Relaxed structures from a DFT study of Si substituting for Al at the (112)[1-10] symmetric tilt grain boundary in θ-CuAl2

They can include metastable forms and reference structures, such as a clean host or a free molecule. Learned potentials proposed many of the starting structures, and made any amorphous part.

A bicrystal and its third vector (Al91Cu46Si), relaxed in r2SCAN:
138
Lattice="8.4873 4.8752 -0.0018 0 9.7504 0.0035 -0.0101 0.0086 24.1336" pbc="T T T"
Cu 2.21 10.488 0.027
Al 5.264 6.218 0.239
Cu 5.402 8.66 0.208
Al 5.378 11.349 0.3
Al 1.021 3.47 0.857
Al 1.048 8.432 1.064
Cu 7.338 7.246 1.547
Cu 3.238 2.311 1.648
Cu 3.239 7.183 1.644
Cu 7.443 12.093 1.561
Al 3.942 4.65 1.848
Al 6.688 4.678 1.797
Al 3.846 9.616 1.835
Al 6.827 9.654 1.848
Al 1.088 1.118 2.411
Al 1.133 5.885 2.395
Al 5.324 7.294 3.087
Al 5.347 12.129 3.075
Cu 7.457 6.046 3.745
Al 2.425 3.537 3.827
Cu 3.234 6.005 3.818
Al 2.442 8.409 3.829
Al 8.259 8.435 3.788
Cu 3.224 10.898 3.835
Cu 7.493 10.935 3.795
Al 8.26 13.335 3.773
Al 5.357 4.736 4.459
Al 5.354 9.617 4.469
Al 1.099 1.233 5.229
Al 1.119 6.099 5.228
Al 3.997 2.383 5.906
Cu 3.23 4.813 5.911
Cu 7.479 4.854 5.851
Al 4.002 7.257 5.898
Al 6.719 7.29 5.865
Cu 3.231 9.7 5.908
Cu 7.473 9.725 5.864
Al 6.707 12.17 5.873
Al 1.1 3.583 6.537
Al 1.108 8.455 6.52
Al 5.355 4.911 7.271
Al 5.361 9.804 7.304
Al 8.268 6.138 7.945
Al 8.294 11.034 7.915
Cu 3.217 3.628 8.007
Al 2.455 6.079 7.997
Cu 3.237 8.496 7.991
Cu 7.485 8.539 7.956
Al 2.44 10.958 7.99
Cu 7.495 13.405 7.955
Al 5.356 7.258 8.607
Al 5.358 12.155 8.635
Al 1.115 8.661 9.323
Al 1.082 3.738 9.358
Al 6.634 4.974 9.807
Al 6.797 9.924 9.857
Al 3.971 9.721 10.005
Cu 3.189 2.369 10.129
Al 3.823 4.807 10.113
Cu 3.21 7.276 10.121
Cu 7.407 7.367 10.16
Cu 7.432 12.332 10.253
Al 1.046 6.174 10.857
Al 1.118 1.429 11.088
Al 5.355 6.632 11.399
Al 5.248 11.634 11.384
Si 0.263 8.864 11.765
Al 8.428 8.769 11.881
Cu 5.904 9.126 11.943
Cu 6.425 4.136 12.125
Cu 3.107 6.014 12.318
Al 3.255 8.452 12.281
Al 3.09 3.307 12.377
Al 7.411 11.133 12.99
Al 7.432 6.211 13.175
Cu 1.113 7.451 13.491
Cu 1.033 2.558 13.625
Cu 5.236 7.468 13.704
Cu 5.238 12.348 13.707
Al 1.585 5.018 13.865
Al 4.693 5.025 13.863
Al 1.804 9.978 13.853
Al 4.547 10.006 13.915
Al 7.33 8.754 14.483
Al 7.378 13.521 14.507
Al 3.124 7.35 15.093
Al 3.123 2.524 15.15
Al 0.209 1.315 15.829
Cu 0.979 3.732 15.848
Al 0.211 6.223 15.85
Cu 1.016 8.595 15.776
Cu 5.23 3.758 15.9
Al 6.023 6.242 15.899
Cu 5.224 8.638 15.879
Al 6.045 11.115 15.897
Al 3.108 5.053 16.519
Al 3.106 9.905 16.517
Al 7.348 8.551 17.297
Al 7.364 13.42 17.295
Al 1.754 2.482 17.93
Cu 0.994 4.924 17.93
Al 1.752 7.366 17.913
Cu 0.987 9.798 17.895
Cu 5.23 4.953 17.973
Al 4.461 7.393 17.964
Cu 5.232 9.836 17.97
Al 4.461 12.269 17.967
Al 7.362 6.197 18.585
Al 7.362 11.071 18.595
Al 3.101 9.734 19.343
Al 3.11 4.862 19.362
Cu 0.982 1.242 20.008
Al 0.184 3.623 19.988
Al 6.021 3.692 20.047
Cu 0.984 6.126 20.008
Al 0.198 8.51 19.986
Cu 5.236 6.161 20.053
Al 6.011 8.577 20.06
Cu 5.233 11.022 20.066
Al 3.104 2.508 20.689
Al 3.11 7.399 20.684
Al 7.363 5.952 21.376
Al 7.376 10.94 21.397
Al 1.708 4.761 21.904
Al 1.732 9.67 21.919
Al 4.533 4.945 22.086
Cu 1.056 7.264 22.237
Cu 5.262 7.374 22.188
Al 4.586 9.858 22.169
Cu 5.259 12.282 22.181
Cu 1.055 2.359 22.285
Al 7.421 8.495 22.806
Al 7.337 13.253 23.094
Al 3.22 3.062 23.453
Al 3.122 7.998 23.459
Al 8.243 5.87 23.913
Al 8.448 10.749 23.935
Cu 2.48 5.537 24.056
